Relaxed structures: Im-3m Li(110) on Pm-3m HfIr3(100)

9 cells of Li(110) on 5 of HfIr3(100), with [1-1-1] along [012]; the film is strained by +3.2% and −2.7% in the plane and −0.6% along its normal. The learned potential PET-MAD placed the film on the substrate, for up to three pairs of terminations. DFT then relaxed up to 6 Å on each side of the interface, with the rest of the substrate held and the rest of the film rigid, and the same atoms of each slab alone.

The interface (Hf15Ir45Li45), relaxed in r2SCAN+rVV10:
105
Lattice="3.926 7.852 0 -7.852 3.926 0 0 0 34.56" pbc="T T F"
Ir -1.96 1.959 6.812
Hf -7.851 3.925 6.804
Hf -3.925 3.925 6.804
Hf 0.001 3.925 6.804
Ir -5.886 5.885 6.812
Ir -1.96 5.885 6.812
Ir 1.966 5.885 6.812
Hf -3.925 7.851 6.804
Hf 0.001 7.851 6.804
Ir -1.96 9.811 6.812
Ir 0.003 1.96 8.721
Ir -5.887 3.926 8.722
Ir -1.961 3.926 8.722
Ir -3.923 5.886 8.721
Ir 0.003 5.886 8.721
Ir -5.887 7.852 8.722
Ir -1.961 7.852 8.722
Ir 1.965 7.852 8.722
Ir -3.923 9.812 8.721
Ir 0.003 9.812 8.721
Hf -0.003 0.001 10.733
Ir -1.964 1.963 10.691
Hf -3.929 3.927 10.733
Hf -0.003 3.927 10.733
Ir -5.89 5.889 10.691
Ir -1.964 5.889 10.691
Ir 1.962 5.889 10.691
Hf -3.929 7.853 10.733
Hf -0.003 7.853 10.733
Ir -1.964 9.815 10.691
Ir -0.001 1.964 12.67
Ir -5.891 3.925 12.669
Ir -1.964 3.926 12.669
Ir 1.961 3.926 12.671
Ir -3.927 5.891 12.67
Ir -0.001 5.89 12.67
Ir -1.965 7.852 12.672
Ir 1.961 7.852 12.67
Ir -3.927 9.815 12.67
Ir -0.001 9.814 12.67
Hf -7.85 3.927 14.611
Hf -3.929 3.926 14.603
Hf -0.008 3.927 14.613
Ir 1.961 5.889 14.648
Hf -3.931 7.852 14.622
Hf 0.001 7.853 14.621
Ir -1.964 1.961 14.655
Ir -5.891 5.892 14.655
Ir -1.964 5.89 14.654
Ir -1.966 9.814 14.655
Ir -3.927 1.977 16.562
Ir 0.001 1.965 16.559
Ir -5.881 3.926 16.563
Ir -1.982 3.922 16.563
Ir 1.941 3.931 16.562
Ir -3.924 5.878 16.563
Ir 0.007 5.888 16.566
Ir -1.965 7.85 16.554
Ir 1.977 7.843 16.563
Ir -3.934 9.823 16.566
Li -0.049 3.933 18.249
Li -3.946 7.85 18.209
Li 0.02 7.857 18.215
Li -7.812 3.924 18.257
Li -3.935 3.925 18.3
Li -1.968 1.955 18.37
Li -5.884 5.899 18.366
Li -1.962 5.898 18.367
Li -1.974 9.805 18.363
Li 1.959 5.885 18.46
Li -0.154 6.203 20.731
Li -3.811 9.441 20.743
Li 1.093 3.349 20.847
Li -2.178 3.716 20.798
Li -5.76 4.094 20.795
Li -3.646 6.445 20.76
Li 2.711 8.342 20.843
Li -0.368 9.201 20.776
Li -1.602 2.151 23.227
Li -4.655 2.587 23.227
Li -0.293 4.768 23.227
Li -3.347 5.204 23.227
Li -6.4 5.64 23.227
Li 1.015 7.385 23.227
Li -2.038 7.821 23.227
Li -5.092 8.258 23.227
Li -3.783 10.875 23.227
Li -0.728 0.626 25.631
Li 0.581 3.243 25.631
Li -2.472 3.679 25.631
Li -5.526 4.115 25.631
Li 1.89 5.86 25.631
Li -1.164 6.297 25.631
Li -4.217 6.733 25.631
Li 0.145 8.914 25.631
Li -2.909 9.35 25.631
Li -1.599 2.156 27.98
Li -4.652 2.592 27.98
Li -0.29 4.773 27.98
Li -3.343 5.209 27.98
Li -6.397 5.645 27.98
Li 1.019 7.39 27.98
Li -2.035 7.826 27.98
Li -5.088 8.263 27.98
Li -3.78 10.88 27.98

The strained slab of Im-3m Li(110) alone (Li45), relaxed in r2SCAN+rVV10:
45
Lattice="3.926 7.852 0 -7.852 3.926 0 0 0 23.04" pbc="T T F"
Li -1.62 2.162 6.77
Li -4.674 2.598 6.77
Li -0.311 4.779 6.77
Li -3.365 5.216 6.77
Li -6.419 5.652 6.77
Li 0.997 7.397 6.77
Li -2.056 7.833 6.77
Li -5.11 8.269 6.77
Li -3.801 10.886 6.77
Li -0.747 0.633 9.118
Li 0.561 3.251 9.118
Li -2.492 3.687 9.118
Li -5.546 4.123 9.118
Li 1.87 5.868 9.118
Li -1.183 6.304 9.118
Li -4.237 6.741 9.118
Li 0.125 8.922 9.118
Li -2.928 9.358 9.118
Li -1.623 2.156 11.517
Li -4.677 2.593 11.517
Li -0.314 4.774 11.517
Li -3.368 5.21 11.517
Li -6.422 5.646 11.517
Li 0.994 7.391 11.517
Li -2.059 7.827 11.517
Li -5.113 8.264 11.517
Li -3.804 10.881 11.517
Li -0.749 0.632 13.921
Li 0.56 3.249 13.921
Li -2.494 3.685 13.921
Li -5.547 4.122 13.921
Li 1.869 5.866 13.921
Li -1.185 6.303 13.921
Li -4.238 6.739 13.921
Li 0.124 8.92 13.921
Li -2.93 9.356 13.921
Li -1.62 2.162 16.27
Li -4.673 2.598 16.27
Li -0.311 4.779 16.27
Li -3.365 5.215 16.27
Li -6.418 5.651 16.27
Li 0.998 7.396 16.27
Li -2.056 7.832 16.27
Li -5.11 8.269 16.27
Li -3.801 10.886 16.27

The interface (Hf15Ir45Li45), relaxed in r2SCAN+rVV10:
105
Lattice="3.926 7.852 0 -7.852 3.926 0 0 0 34.56" pbc="T T F"
Ir -3.924 1.965 6.553
Ir 0.002 1.965 6.553
Ir -5.885 3.92 6.553
Ir -1.959 3.92 6.553
Ir -3.924 5.891 6.553
Ir 0.002 5.891 6.553
Ir -5.885 7.846 6.553
Ir -1.959 7.846 6.553
Ir 1.967 7.846 6.553
Ir -3.924 9.817 6.553
Hf 0.002 0.002 8.444
Ir -1.962 1.962 8.401
Hf -3.924 3.928 8.444
Hf 0.002 3.928 8.444
Ir -5.888 5.888 8.401
Ir -1.962 5.888 8.401
Ir 1.964 5.888 8.401
Hf -3.924 7.854 8.444
Hf 0.002 7.854 8.444
Ir -1.962 9.814 8.401
Ir -3.923 1.962 10.388
Ir 0.003 1.962 10.388
Ir -5.888 3.924 10.388
Ir -1.962 3.924 10.388
Ir -3.923 5.888 10.388
Ir 0.003 5.888 10.388
Ir -5.888 7.85 10.388
Ir -1.962 7.85 10.388
Ir 1.964 7.85 10.388
Ir -3.923 9.814 10.388
Ir -1.962 1.962 12.346
Hf -7.849 3.925 12.335
Hf -3.921 3.924 12.339
Hf -0.003 3.926 12.339
Ir -5.888 5.888 12.345
Ir -1.961 5.887 12.346
Ir 1.962 5.889 12.34
Hf -3.927 7.851 12.335
Hf 0.001 7.851 12.34
Ir -1.959 9.813 12.34
Ir -3.918 1.961 14.324
Ir 0.003 1.962 14.315
Ir -5.886 3.927 14.316
Ir -1.963 3.925 14.334
Ir 1.961 3.923 14.316
Ir -3.928 5.887 14.316
Ir -0.007 5.888 14.324
Ir -1.971 7.845 14.308
Ir 1.973 7.857 14.307
Ir -3.925 9.814 14.314
Hf -7.835 3.919 16.161
Hf -3.923 3.919 16.18
Hf -0.005 3.931 16.18
Hf 0.001 7.85 16.166
Hf -3.942 7.857 16.161
Ir -5.89 5.889 16.338
Ir 1.942 5.899 16.296
Ir -1.941 9.803 16.296
Ir -1.94 1.95 16.363
Ir -1.986 5.9 16.362
Li -3.673 1.852 18.433
Li -1.97 3.926 18.434
Li -0.263 5.996 18.438
Li 2.136 7.562 18.423
Li -2.13 8.13 18.416
Li 0.218 1.986 18.467
Li -5.936 3.479 18.47
Li 1.995 4.362 18.458
Li -4.151 5.867 18.459
Li -3.957 9.761 20.383
Li -1.802 1.368 20.806
Li -2.199 6.501 20.815
Li -0.319 3.86 20.942
Li -3.697 4.003 20.938
Li -6.701 4.573 21.017
Li 0.968 6.497 20.989
Li -5.228 7.106 20.994
Li -1.014 9.211 20.989
Li 0.369 2.153 23.27
Li -2.685 2.589 23.27
Li -5.738 3.025 23.27
Li 1.678 4.77 23.27
Li -1.376 5.206 23.27
Li -4.429 5.643 23.27
Li 2.986 7.388 23.27
Li -0.067 7.824 23.27
Li -3.121 8.26 23.27
Li -1.81 1.064 25.674
Li -0.501 3.682 25.674
Li -3.555 4.118 25.674
Li -6.609 4.554 25.674
Li 0.807 6.299 25.674
Li -2.246 6.735 25.674
Li -5.3 7.171 25.674
Li -0.938 9.352 25.674
Li -3.991 9.789 25.674
Li 0.372 2.158 28.023
Li -2.681 2.594 28.023
Li -5.735 3.03 28.023
Li 1.681 4.775 28.023
Li -1.373 5.211 28.023
Li -4.426 5.648 28.023
Li 2.99 7.393 28.023
Li -0.064 7.829 28.023
Li -3.117 8.265 28.023
